Relaxed surfaces of TlSe (Fm-3m)

Miller indices refer to the conventional cell with roughly a = 6.0 Å. A slab's termination, or an adsorbate's site, needn't be the most stable one. Unless it was free, the lattice is the bulk crystal's, which may come from another functional.

A (100) slab (5 Se and 5 Tl atoms), relaxed in r2SCAN+rVV10:
10
Lattice="4.2211 0 0 0 4.2211 0 0 0 26.339" pbc="T T F"
Se 2.111 2.111 6.98
Tl 0 0 7.128
Se 0 0 10.097
Tl 2.111 2.111 10.05
Tl 0 0 13.169
Se 2.111 2.111 13.169
Se 0 0 16.242
Tl 2.111 2.111 16.289
Tl 0 0 19.211
Se 2.111 2.111 19.359

A (311) slab (18 Se and 18 Tl atoms), relaxed in r2SCAN+rVV10 with the first 18 atoms held:
36
Lattice="7.3111 0 0 2.437 8.0827 0 0 0 30.5988" pbc="T T F"
Se 3.656 3.307 11.7
Se 4.874 7.348 11.7
Tl 4.874 0.735 12.6
Tl 6.093 4.776 12.6
Se 7.311 2.204 13.5
Se 8.53 6.246 13.5
Tl 2.437 3.674 14.399
Tl 3.656 7.715 14.399
Se 3.656 1.102 15.299
Se 4.874 5.144 15.299
Tl 6.093 2.572 16.199
Tl 7.311 6.613 16.199
Se 0 0 17.099
Se 1.219 4.041 17.099
Tl 2.437 1.47 17.999
Tl 3.656 5.511 17.999
Se 4.874 2.939 18.899
Se 6.093 6.981 18.899
Tl 2.581 7.966 7.052
Se 2.729 1.131 8.047
Se 3.845 5.46 8.183
Tl 4.943 2.851 8.996
Tl 6.024 6.891 9.159
Se 7.436 4.508 9.832
Se 6.212 0.169 9.863
Tl 1.266 1.847 10.55
Tl 2.505 5.797 10.662
Tl 7.243 4.49 19.937
Tl 6.045 0.357 20.049
Se 1.1 2.035 20.736
Se 2.312 5.779 20.767
Tl 3.724 3.397 21.44
Tl 4.806 7.436 21.603
Se 5.903 4.827 22.416
Se 4.582 1.073 22.552
Tl 7.167 2.321 23.546

A (210) slab (24 Se and 24 Tl atoms), relaxed in r2SCAN+rVV10:
48
Lattice="5.9695 0 0 0 13.3482 0 0 0 30.4178" pbc="T T F"
Se 2.985 0.552 7.098
Tl 0 0.555 7.197
Se 2.985 9.914 8.415
Tl 2.985 3.073 8.543
Se 0 3.233 8.47
Tl 0 9.793 8.458
Tl 2.985 12.458 9.571
Se 2.985 5.861 9.749
Se 0 12.428 9.838
Tl 0 5.672 9.958
Tl 2.985 8.4 10.885
Se 2.985 1.581 11.127
Tl 0 1.674 11.11
Se 0 8.36 11.136
Tl 2.985 4.237 12.42
Se 2.985 10.804 12.412
Se 0 4.217 12.523
Tl 0 10.853 12.509
Se 0 0.045 13.829
Tl 2.985 0.028 13.835
Se 2.985 6.787 13.824
Tl 0 6.778 13.948
Tl 2.985 9.385 15.138
Se 2.985 2.614 15.179
Se 0 9.399 15.239
Tl 0 2.628 15.28
Tl 2.985 5.235 16.47
Se 0 5.226 16.594
Tl 0 11.985 16.583
Se 2.985 11.968 16.588
Tl 2.985 1.16 17.909
Se 2.985 7.797 17.895
Se 0 1.21 18.006
Tl 0 7.776 17.998
Se 2.985 3.653 19.282
Tl 2.985 10.339 19.308
Se 0 10.433 19.29
Tl 0 3.613 19.533
Tl 2.985 6.341 20.46
Se 2.985 12.934 20.58
Se 0 6.152 20.668
Tl 0 12.903 20.847
Se 2.985 8.78 21.948
Tl 0 8.94 21.875
Se 0 2.099 22.003
Tl 2.985 2.221 21.959
Tl 2.985 11.459 23.221
Se 0 11.461 23.32

A (111) slab (10 Se and 10 Tl atoms), relaxed in r2SCAN+rVV10 with the first 10 atoms held:
20
Lattice="4.2211 0 0 0 7.3111 0 0 0 31.6324" pbc="T T F"
Se 0 0 12.37
Se 2.111 3.656 12.37
Tl 2.111 1.219 14.093
Tl 0 4.874 14.093
Se 0 2.437 15.816
Se 2.111 6.093 15.816
Tl 0 0 17.539
Tl 2.111 3.656 17.539
Se 2.111 1.219 19.263
Se 0 4.874 19.263
Tl 0 7.297 7.246
Se 2.111 1.159 9.072
Se 0 4.914 9.134
Tl 2.111 6.068 10.605
Tl 0 2.452 10.661
Tl 0 2.422 20.971
Tl 2.111 6.118 21.027
Se 0 7.271 22.498
Se 2.111 3.715 22.561
Tl 0 4.888 24.386
